Relaxed surfaces of SiO2 (P41212)

Miller indices refer to the conventional cell with roughly a = 5.0 Å, c = 6.9 Å. A slab's termination, or an adsorbate's site, needn't be the most stable one. Unless it was free, the lattice is the bulk crystal's, which may come from another functional.

A (101) slab (80 O and 40 Si atoms), relaxed in r2SCAN with the first 48 atoms held:
120
Lattice="8.5326 0 0 0 9.968 0 0 0 33.5243" pbc="T T F"
O 7.299 1.953 12.896
O 7.299 6.937 12.896
O 2.965 3.031 12.99
Si 7.805 3.48 13.013
O 2.965 8.015 12.99
Si 7.805 8.464 13.013
O 4.818 1.188 13.38
Si 3.237 1.504 13.432
O 4.818 6.172 13.38
Si 3.237 6.488 13.432
O 8.258 3.796 14.528
O 8.258 8.78 14.528
O 2.734 1.304 14.951
O 2.734 6.288 14.951
Si 7.755 3.996 16.047
Si 7.755 8.98 16.047
O 6.174 3.68 16.099
O 6.174 8.664 16.099
O 8.026 0.539 16.489
Si 3.187 0.988 16.466
O 8.026 5.523 16.489
Si 3.187 5.972 16.466
O 3.692 4.445 16.583
O 3.692 9.429 16.583
O 4.388 1.953 16.941
O 4.388 6.937 16.941
O 0.054 3.031 17.035
O 0.054 8.015 17.035
Si 4.894 3.48 17.058
Si 4.894 8.464 17.058
O 1.906 1.188 17.425
O 1.906 6.172 17.425
Si 0.326 1.504 17.478
Si 0.326 6.488 17.478
O 5.346 3.796 18.574
O 5.346 8.78 18.574
O 8.355 1.304 18.996
O 8.355 6.288 18.996
O 3.263 3.68 20.144
Si 4.843 3.996 20.092
O 3.263 8.664 20.144
Si 4.843 8.98 20.092
O 5.115 0.539 20.535
Si 0.275 0.988 20.512
O 5.115 5.523 20.535
Si 0.275 5.972 20.512
O 0.781 4.445 20.628
O 0.781 9.429 20.628
O 7.502 1.35 7.957
O 7.5 6.33 7.956
O 3.483 3.549 8.123
O 3.483 8.533 8.123
O 0.972 4.499 8.468
O 0.973 9.484 8.466
O 5.259 0.503 8.612
O 5.257 5.487 8.613
Si 4.894 3.983 8.68
Si 4.895 8.968 8.679
Si 0.276 0.946 8.811
O 1.536 1.969 8.823
Si 0.276 5.93 8.81
O 1.535 6.954 8.818
Si 2.071 3.46 8.995
Si 2.07 8.444 8.994
O 6.002 3.002 9.129
O 6.002 7.986 9.127
Si 6.481 1.401 9.423
Si 6.481 6.384 9.422
O 7.942 0.962 10.2
O 7.943 5.951 10.2
O 2.62 3.802 10.479
O 2.618 8.785 10.478
O 5.622 1.291 10.885
O 5.623 6.276 10.885
O 0.556 3.664 12.05
Si 2.121 4.001 12.026
O 0.556 8.648 12.05
Si 2.121 8.985 12.026
O 2.402 0.545 12.433
Si 6.101 0.992 12.397
O 2.402 5.53 12.433
Si 6.101 5.976 12.397
O 6.599 4.442 12.548
O 6.599 9.426 12.548
O 1.482 1.95 20.983
O 1.482 6.933 20.982
O 5.678 3.041 21.079
Si 1.982 3.476 21.111
O 5.678 8.025 21.079
Si 1.982 8.46 21.11
O 7.525 1.209 21.459
Si 5.948 1.512 21.512
O 7.524 6.194 21.458
Si 5.948 6.496 21.512
O 2.42 3.733 22.642
O 2.421 8.716 22.641
O 5.418 1.313 23.012
O 5.417 6.297 23.011
Si 2.838 3.909 24.19
O 7.788 4.778 24.206
Si 2.837 8.893 24.189
O 7.764 9.722 24.208
O 3.345 0.433 24.423
Si 4.614 1.417 24.398
O 3.347 5.417 24.424
Si 4.616 6.401 24.398
O 4.042 2.911 24.602
O 4.041 7.895 24.602
O 1.56 3.657 25.141
O 1.559 8.64 25.139
O 7.938 2.262 25.342
Si 8.499 3.762 25.311
Si 8.501 8.746 25.334
Si 7.286 0.795 25.421
Si 7.289 5.78 25.443
O 7.948 7.246 25.429
O 5.686 0.996 25.545
O 5.688 5.983 25.544
O 7.966 4.741 26.546
O 7.987 9.764 26.545
